Relaxed structures: amorphous Si6As5Se79Te10

A learned potential made each cell by melting and quenching, and DFT then relaxed it at 0 K.

A cell of the glass, with its volume free (As4Se77Si6Te10), relaxed in r2SCAN+rVV10:
97
Lattice="14.5074 0 0 0 14.5074 0 0 0 14.5074" pbc="T T T"
Se 2.834 4.106 0.525
Te 6.946 10.199 0.498
Se 6.602 3.396 0.855
Te 12.042 9.005 0.965
Se 14.292 12.501 1.142
Se 8.532 14.106 1.151
Se 11.457 2.514 1.669
Se 7.019 5.47 1.822
Se 1.302 5.176 1.997
Se 3.537 8.687 2.079
Te 11.663 4.963 2.522
Se 5.782 9.078 2.508
Se 2.981 11.007 2.736
Se 6.845 1.985 2.771
Se 10.786 11.798 2.835
As 0.412 3.103 2.896
Se 0.704 11.005 2.914
Se 12.651 7.976 3.207
Si 9.104 13.295 3.224
Se 3.237 1.1 3.403
Se 5.325 5.329 3.511
Se 7.351 12.164 4.158
Se 10.553 8.173 4.336
Si 6.606 3.644 4.375
Se 13.282 4.114 4.36
Se 2.853 13.599 4.474
Se 13.524 0.046 4.594
Se 9.784 0.528 4.552
Se 2.093 2.794 4.608
Se 1.618 7.049 4.707
Se 8.628 4.541 5.007
Se 11.24 11.591 5.195
Se 6.556 14.061 5.447
Si 11.512 13.828 5.455
Se 1.278 9.187 5.667
Se 3.486 9.937 5.927
Se 5.415 2.519 5.983
Se 4.521 13.411 6.244
Se 0.798 5.528 6.276
Te 11.245 6.573 6.333
Te 7.609 8.93 6.332
Se 12.713 8.662 6.736
Si 13.866 0.228 6.831
Se 4.405 6.015 6.871
Se 0.1 2.318 7.395
Te 8.738 3.684 7.473
Se 0.969 13.315 7.611
Se 5.551 4.164 7.7
Se 6.934 10.96 7.66
Se 11.788 14.271 7.683
Se 11.197 3.244 7.807
Se 2.358 5.762 8.075
Se 7.512 7.131 8.113
Se 4.019 9.329 8.121
Se 9.116 11.922 8.095
Se 7.804 0.503 8.756
Se 11.893 5.338 8.872
Se 13.709 8.727 8.862
As 9.272 8.119 9.425
Se 12.898 10.86 9.425
Se 2.901 10.992 9.392
Se 4.459 12.664 9.832
Se 0.433 13.809 9.834
Te 14.328 2.017 9.916
Te 14.355 5.036 9.892
Se 8.578 13.088 10.006
Se 7.786 2.207 10.331
Se 7.799 9.48 10.853
Se 10.059 2.354 11.018
Se 11.217 10.519 11.025
Se 2.809 2.208 11.069
Se 9.468 6.42 11.168
Se 2.492 4.517 11.264
Se 3.68 8.743 11.58
Se 6.174 6.131 12.04
Te 5.431 11.73 12.066
Si 7.868 7.66 12.218
Se 1.441 11.513 12.392
Se 14.407 8.128 12.465
Se 4.672 2.565 12.648
Se 12.419 3.753 12.581
Se 6.488 13.891 12.759
Se 12.36 11.219 12.982
Se 9.593 1.605 13.244
Se 4.347 7.066 13.195
Se 11.461 13.349 13.329
Se 14.392 2.749 13.413
As 1.21 4.774 13.402
As 2.937 10.007 13.502
Te 12.432 6.923 13.671
Se 4.823 0.651 13.92
Si 10.757 3.331 14.191
Se 1.486 13.04 14.199
Se 1.37 8.28 14.306
Se 8.509 8.309 14.34
Se 9.799 5.319 14.493
Se 9.587 12.348 14.496

A cell of the glass, with its volume free (As6Se80Si6Te10), relaxed in r2SCAN+rVV10:
102
Lattice="14.6229 0 0 0 14.6229 0 0 0 14.6229" pbc="T T T"
Se 5.606 8.574 0.121
Se 9.324 9.1 0.127
Se 11.649 12.255 0.197
Se 2.044 1.623 0.325
Se 14.379 2.396 0.621
Se 5.801 3.838 0.7
Se 7.062 12.001 0.721
Se 0.676 9.369 0.803
Te 5.481 1.376 1.203
Se 9.103 5.171 1.232
Se 0.654 13.437 1.164
Se 9.991 3.051 1.33
Se 14.398 4.429 1.758
Se 12.293 7.179 1.983
Se 9.919 10.213 2.13
As 5.996 8.999 2.501
Se 14.075 11.935 2.527
Se 3.995 13.276 2.648
Te 0.022 7.827 2.712
Se 6.378 6.655 2.907
Se 3.663 9.348 2.977
Se 10.57 13.926 2.985
Se 3.075 4.682 3.101
Se 11.885 1.193 3.557
Se 1.403 1.095 3.653
Se 10.246 2.847 3.705
Te 10.656 8.141 3.714
Se 3.654 0.494 4.147
Se 14.162 3.96 4.141
Te 5.955 12.539 4.11
Se 1.061 11.354 4.244
Si 1.714 3.275 4.264
Se 6.326 3.374 4.331
Se 11.184 12.273 4.534
Si 4.385 4.437 4.976
Se 11.071 5.786 5.202
Si 6.837 6.651 5.174
Se 4.251 9.299 5.275
Se 14.123 9.956 5.306
Se 7.954 4.661 5.505
Se 9.18 11.538 5.531
Se 4.493 11.607 5.935
Se 8.061 8.286 6.03
Te 7.973 0.45 6.074
Se 2.932 3.145 6.204
Se 4.827 6.235 6.274
Se 12.802 6.612 6.458
Se 10.906 2.914 6.815
Se 14.177 0.801 7.146
Se 5.814 1.239 7.158
Se 13.675 11.014 7.374
Se 14.22 3.135 7.466
Se 9.961 0.9 7.615
Se 1.59 8.208 7.705
Se 8.959 12.273 7.755
Te 6.069 9.386 7.938
Se 2.926 14.349 8.063
Se 10.363 4.558 8.461
As 5.246 14.039 8.657
As 12.388 5.815 8.753
As 14.196 9.046 8.761
Se 9.891 10.332 8.753
Se 12.933 14.465 8.87
Se 1.346 3.579 9.018
Se 7.043 7.384 9.281
Se 7.232 3.451 9.395
Se 1.808 12.754 9.452
Se 10.746 7.362 9.697
Si 2.633 8.792 9.657
Se 4.247 10.378 9.654
Se 11.75 11.162 9.947
Se 7.547 1.333 10.373
Se 3.495 6.849 10.519
Se 5.321 0.731 10.725
Te 0.08 14.079 10.723
Se 0.823 9.729 10.755
Se 14.589 3.792 10.89
Se 8.205 4.835 11.039
Se 14.403 6.112 11.172
As 5.672 7.69 11.206
Se 11.236 2.407 11.469
Se 11.819 7.979 11.711
Se 8.152 12.541 11.896
As 10.806 10.229 11.975
Se 7.078 10.394 11.957
Se 3.87 3.525 12.237
Se 6.457 5.661 12.338
Se 10.307 0.541 12.476
Se 2.336 1.644 12.68
Se 4.517 13.162 12.706
Se 11.825 4.011 13.178
Se 12.674 10.638 13.412
Si 6.671 13.309 13.496
Te 0.738 5.923 13.596
Te 10.347 6.01 13.603
Se 1.295 12.264 13.801
Te 12.375 14.509 13.944
Se 3.46 11.433 14.025
Se 7.345 0.768 14.106
Se 2.112 7.941 14.156
Si 7.269 10.029 14.217
Se 3.793 4.595 14.271

A cell of the glass, with its volume free (As4Se78Si6Te10), relaxed in r2SCAN+rVV10:
98
Lattice="14.545 0 0 0 14.545 0 0 0 14.545" pbc="T T T"
Se 4.759 8.312 0.116
Se 2.157 13.688 0.139
Se 13.737 6.66 0.191
Se 13.63 12.819 0.199
Se 10.19 3.724 0.283
Se 7.6 1.215 0.574
Si 2.983 9.23 1.246
Se 5.529 0.158 1.308
Se 5.822 4.393 1.262
As 5.837 11.298 1.543
Se 0.2 5.02 1.573
Se 2.418 5.812 1.637
Te 11.67 7.234 1.568
Se 12.445 1.432 1.723
Se 1.819 2.334 1.748
Se 7.714 5.771 1.889
Te 8.763 9.287 1.861
Se 10.557 0.117 2.016
Se 11.657 3.634 2.145
Se 3.493 11.203 2.295
Se 13.596 12.595 2.496
Te 2.64 0.151 2.735
Se 14.382 10.368 2.74
Se 2.26 7.816 2.914
Se 6.376 13.231 2.915
Se 6.475 9.449 2.974
Se 9.907 11.057 3.24
Se 12.679 7.934 3.795
Se 8.649 2.855 3.979
Se 7.248 6.285 4.036
Se 6.289 2.546 4.18
Se 10.702 14.074 4.301
Se 3.165 2.185 4.5
Se 13.861 3.238 4.665
Te 1.27 10.488 4.857
Si 9.299 1.058 5.279
Se 11.789 6.329 5.311
Se 10.552 10.107 5.329
Se 4.568 7.946 5.826
Te 1.158 1.883 6.037
Si 13.516 5.011 6.013
Se 3.993 13.366 6.048
Se 7.537 14.38 6.104
Se 13.4 14.51 6.341
Se 6.305 1.847 6.41
Se 1.007 5.948 6.416
As 5.107 11.259 6.46
Se 14.093 10.722 6.71
Se 10.451 1.941 7.044
Se 6.503 7.42 7.042
Se 9.65 11.43 7.025
Se 3.489 9.57 7.185
Se 6.484 5.001 7.298
Te 8.997 4.901 7.461
Se 14.52 12.88 7.577
Se 11.297 14.341 7.586
Se 0.173 7.555 7.942
Se 12.592 4.437 8.042
Te 2.825 14.469 8.02
Se 7.97 10.157 8.161
Se 6.214 11.639 8.551
Se 4.467 1.737 8.904
Se 11.462 8.074 9.03
Si 13.056 6.412 9.128
Se 4.127 5.633 9.618
Te 8.305 0.127 9.655
Se 9.212 4.177 9.94
Se 14.36 0.655 10.141
Se 7.564 2.535 10.17
Se 1.517 11.639 10.342
Se 12.676 12.021 10.441
Se 12.088 1.019 10.614
Se 1.196 3.406 10.709
Se 1.858 5.792 10.769
Se 3.566 12.683 10.786
Te 3.279 2.043 11.195
Se 5.678 5.356 11.238
Se 13.361 5.867 11.254
Si 11.21 8.313 11.295
Se 6.643 7.585 11.38
Se 9.856 10.179 11.458
As 14.519 13.091 11.496
Se 9.231 13.814 11.855
Se 6.66 11.105 12.123
Se 10.225 6.489 12.275
Si 11.824 10.962 12.292
Se 13.035 9.033 12.49
Se 4.427 11.377 12.641
As 3.243 8.301 12.772
Se 12.188 1.312 12.968
Se 11.767 3.642 13.113
Se 2.403 5.976 13.075
Se 8.127 7.32 13.117
Se 7.411 13.165 13.169
Te 1.355 1.389 13.921
Se 1.587 9.556 14.027
Se 6.554 3.03 14.063
Se 11.345 12.191 14.131

A cell of the glass, with its volume free (As6Se80Si6Te10), relaxed in r2SCAN+rVV10:
102
Lattice="14.7317 0 0 0 14.7317 0 0 0 14.7317" pbc="T T T"
Se 5.424 3.023 0.063
Se 6.804 6.445 0.592
Se 13.521 1.37 0.663
Se 8.731 9.985 0.741
Se 9.752 12.117 0.687
Se 12.271 3.359 0.84
Se 3.804 13.04 0.801
Se 3.149 6.021 0.887
Si 1.623 13.613 1.241
Se 3.729 9.619 1.37
Se 10.537 6.231 1.486
Si 6.422 4.446 1.575
Se 8.562 3.587 1.708
Se 12.239 10.658 1.735
Se 2.038 4.139 1.978
Si 2.586 7.82 2.138
Se 5.945 0.872 2.388
Se 2.043 0.813 2.466
Se 0.364 7.971 2.469
Si 4.063 14.408 2.613
Se 0.926 12.006 2.717
Se 7.255 12.088 2.97
Te 13.182 12.6 2.988
Se 11.947 8.738 3.239
Se 5.406 4.454 3.62
Se 10.068 14.228 3.759
Se 5.275 11.375 3.931
Se 13.77 4.735 4.035
Se 1.478 4.599 4.166
Se 3.363 8.06 4.289
Te 9.347 11.616 4.531
Se 4.023 13.242 4.629
Te 7.104 0.622 4.803
Te 7.206 5.887 4.756
Se 13.413 0.895 4.854
As 1.074 7.679 4.893
Te 9.167 4.058 5.124
Se 7.873 9.401 5.089
Se 0.321 10.039 5.416
Se 11.167 0.715 5.452
Te 12.263 9.502 5.598
Se 5.147 1.724 6.122
Se 13.24 3.961 6.125
Se 9.608 8.277 6.141
Se 14.502 14.033 6.439
Se 13.019 6.23 7.026
Se 3.991 5.433 7.123
Se 8.515 0.312 7.341
Se 12.777 12.79 7.28
Se 8.444 3.176 7.445
Te 8.851 12.487 7.46
Se 2.007 7.803 7.565
Se 6.632 11.505 7.704
Se 0.635 9.693 7.789
Te 5.297 14.51 7.844
Se 3.142 3.535 8.235
Se 2.044 12.132 8.563
Se 7.313 6.306 8.656
Te 9.64 9.01 8.695
Se 10.365 3.311 8.751
Se 11.896 10.029 8.799
Se 3.02 14.459 8.888
As 10.431 5.751 9.013
Se 4.442 8.702 9.014
Se 1.148 4.234 9.213
As 4.914 6.31 9.189
Se 12.018 14.011 9.237
Se 12.806 5.883 9.319
Se 6.456 9.302 10.222
Se 0.654 12.208 10.392
Se 0.868 7.683 10.49
Se 6.454 0.526 10.788
Si 7.637 6.109 10.923
As 11.778 12.251 10.865
Se 1.961 5.659 10.954
Se 9.347 11.886 11.002
Se 9.877 6.115 11.357
Se 8.737 0.959 11.471
Se 6.89 4.073 11.673
Se 5.601 12.096 11.762
Se 12.092 3.116 11.933
Se 3.478 2.968 11.993
Se 6.489 7.757 12.033
Se 13.863 7.66 12.1
Se 2.095 11.128 12.103
Si 9.397 13.72 12.381
Se 5.143 14.395 12.482
Se 11.623 14.008 12.64
Se 13.945 4.233 12.706
As 4.982 4.643 13.04
Te 0.108 1.728 13.189
Se 5.893 10.754 13.6
Se 9.681 8.753 13.725
Se 3.867 9.433 13.731
Se 0.408 10.779 13.697
Se 10.688 2.819 13.954
Se 0.314 8.398 13.957
Se 2.548 2.207 14.05
Se 0.344 13.751 14.154
Se 8.213 13.583 14.324
As 8.968 5.234 14.704
Se 11.566 7.728 14.701

A cell of the glass, with its volume free (As4Se78Si6Te10), relaxed in r2SCAN+rVV10:
98
Lattice="14.5562 0 0 0 14.5562 0 0 0 14.5562" pbc="T T T"
Se 14.326 4.424 0.215
Se 6.896 4.473 0.272
Se 11.406 6.88 0.676
Se 2.034 12.7 0.847
Se 10.385 10.38 0.948
Se 1.54 7.808 1.097
Te 2.906 0.581 1.227
Si 12.097 11.918 1.249
Se 8.603 3.666 1.591
Se 11.287 13.996 1.628
Se 5.687 13.606 1.811
Se 7.431 11.951 1.998
Si 0.712 3.921 2.221
Se 2.962 4.422 2.191
Se 5.691 7.005 2.418
Se 2.083 11.695 2.94
Se 0.145 1.843 2.995
Se 10.893 6.748 2.954
Se 13.093 10.838 2.994
Te 4.503 9.23 3.172
Se 9.076 8.167 3.405
Se 7.476 2.718 3.465
Se 11.178 2.809 3.497
Te 9.873 13.361 3.703
Se 14.217 5.221 3.806
Se 0.045 12.382 3.924
Se 5.84 14.48 4.043
Se 7.275 6.824 4.104
Te 6.583 10.661 4.06
Si 13.316 3.186 4.234
Te 3.465 0.437 4.655
Se 1.811 7.48 4.917
As 8.57 3.971 5.208
Se 11.764 14.086 5.339
Si 11.184 1.718 5.512
Se 3.708 6.24 5.467
Se 2.366 9.617 5.784
Se 11.112 10.164 5.858
Se 2.743 13.098 6.232
Se 13.065 2.705 6.449
Se 8.56 12.183 6.383
Se 9.217 2.058 6.59
Se 6.643 4.563 6.596
Se 12.739 6.844 6.588
Se 5.605 2.519 7.036
Se 0.389 10.022 7.013
As 10.974 5.396 7.448
Si 11.327 8.471 7.362
As 10.694 11.9 7.532
Se 2.04 3.864 7.643
Se 9.417 7.227 7.576
Se 4.997 10.779 7.619
Se 7.319 13.762 7.574
Se 3.501 5.742 7.728
Se 6.367 8.851 7.656
Se 14.008 13.81 7.959
Se 3.045 14.004 8.369
Se 1.093 0.792 8.546
Se 6.139 12.287 9.023
Se 0.37 4.568 9.069
Te 0.59 8.564 9.091
Se 6.195 2.161 9.322
Se 12.052 9.383 9.356
Se 9.883 10.523 9.37
Se 11.365 1.718 9.552
Se 11.751 5.294 9.817
Te 5.923 7.753 9.869
Se 13.153 12.948 9.938
Se 10.978 14.096 10.025
Se 4.184 2.16 10.41
Se 0.956 10.338 10.853
Se 10.413 6.836 10.988
Se 3.473 4.41 11.057
Se 1.258 3.762 11.19
Te 3.745 11.767 11.322
Te 7.745 9.201 11.462
Se 11.757 2.744 11.754
Se 0.9 6.973 12.321
Se 8.081 12.661 12.335
Se 1.277 14.138 12.343
Se 8.128 1.908 12.434
Se 9.145 5.561 12.503
Se 11.555 11.676 12.481
Se 3.515 9.381 12.57
Te 5.529 13.146 12.862
Se 12.238 0.939 13.128
Se 3.11 0.763 13.181
Se 11.003 9.577 13.358
Se 14.52 1.268 13.475
Se 6.168 2.618 13.48
Se 6.8 7.999 13.49
As 1.122 9.065 13.487
Se 8.761 14.513 13.61
Se 13.417 12.034 13.931
Se 10.805 4.929 14.05
Si 1.399 5.989 14.33
Se 5.125 9.458 14.304
Se 3.304 4.682 14.391

A cell of the glass, with its volume free (As6Se80Si6Te10), relaxed in r2SCAN+rVV10:
102
Lattice="14.8263 0 0 0 14.8263 0 0 0 14.8263" pbc="T T T"
Se 12.335 8.475 0.033
Se 13.182 4.804 0.079
Se 5.56 7.851 0.109
Se 4.189 11.071 0.094
Te 10.297 11.631 0.204
Se 12.256 0.635 0.282
Se 8.271 13.259 0.267
Si 3.188 4.445 0.413
Se 7.449 9.186 0.595
Se 4.001 13.365 0.64
Se 14.554 8.31 0.814
Se 10.537 2.113 0.882
Se 9.706 5.967 0.896
Si 11.946 6.452 1.061
Se 4.972 1.635 1.233
Se 14.324 12.534 1.3
Se 1.902 6.045 1.382
Se 2.722 10.154 1.676
Se 7.189 1.373 1.916
Se 7.018 12.621 2.111
Se 4.287 3.684 2.251
Se 1.235 1.802 2.858
Se 12.71 6.594 3.211
Te 13.447 11.109 3.24
Se 4.523 7.343 3.332
Se 4.211 9.688 3.423
Se 9.746 9.073 3.467
Se 7.251 14.554 3.553
As 11.311 4.697 3.732
Se 7.477 8.471 3.685
Te 0.419 14.392 3.733
Se 12.519 1.562 3.815
Se 2.599 13.11 4.052
Se 0.819 10.267 4.393
Se 8.096 4.075 4.668
Se 10.731 0.416 4.843
Se 1.512 2.968 4.892
Se 1.27 6.36 4.891
Se 10.075 10.874 4.912
Se 12.813 3.452 5.166
Se 9.766 5.664 5.294
Se 3.591 6.494 5.302
Te 3.962 2.655 5.546
Se 0.456 8.399 5.747
Se 11.81 8.069 5.938
Se 7.359 7.776 5.963
Se 6.289 11.527 5.972
Se 2.556 12.758 6.393
Te 8.142 2.414 6.564
Se 8.199 12.71 6.798
Se 11.797 14.402 6.769
As 10.275 9.572 7.005
Si 6.311 9.495 7.053
Se 4.419 13.937 7.143
Se 4.072 9.02 7.432
Se 3.692 1.288 7.658
Te 12.267 6.468 7.882
Se 0.915 3.849 7.983
Se 11.952 10.998 7.959
Se 6.643 3.555 8.336
Se 7.482 14.293 8.342
Se 11.2 0.753 8.709
Se 14.327 7.625 8.835
Se 7.422 9.419 9.035
Te 0.207 1.584 9.17
Se 12.642 2.565 9.154
Se 8.023 5.195 9.241
Se 3.936 10.667 9.172
As 2.666 4.789 9.255
Se 10.458 12.154 9.407
Te 0.765 12.198 10.045
Se 13.751 13.819 10.072
Se 9.55 3.588 10.223
Si 5.536 9.534 10.325
As 13.413 9.296 10.392
Se 3.722 2.964 10.537
Se 7.394 13.1 10.469
Se 3.703 13.614 10.932
Te 12.667 5.669 11.104
Se 4.804 7.483 11.052
Se 1.487 5.495 11.282
Se 11.592 8.018 11.253
Se 11.609 12.255 11.426
Se 5.949 14.441 11.612
Se 0.497 8.731 11.866
Se 10.632 4.473 12.081
Si 2.888 4.073 12.332
Se 6.285 10.408 12.297
Se 2.681 0.3 12.364
Se 10.235 0.38 12.467
Se 8.096 6.965 12.527
Se 9.968 10.842 12.694
Se 12.439 1.164 12.846
Si 6.161 8.158 12.753
Te 1.017 11.058 12.751
Se 4.634 4.931 13.54
Se 9.126 2.006 13.72
Se 13.635 11.799 13.878
Se 1.786 3.032 14.078
Se 2.018 13.977 14.33
As 0.274 6.269 14.435
As 9.293 7.953 14.352
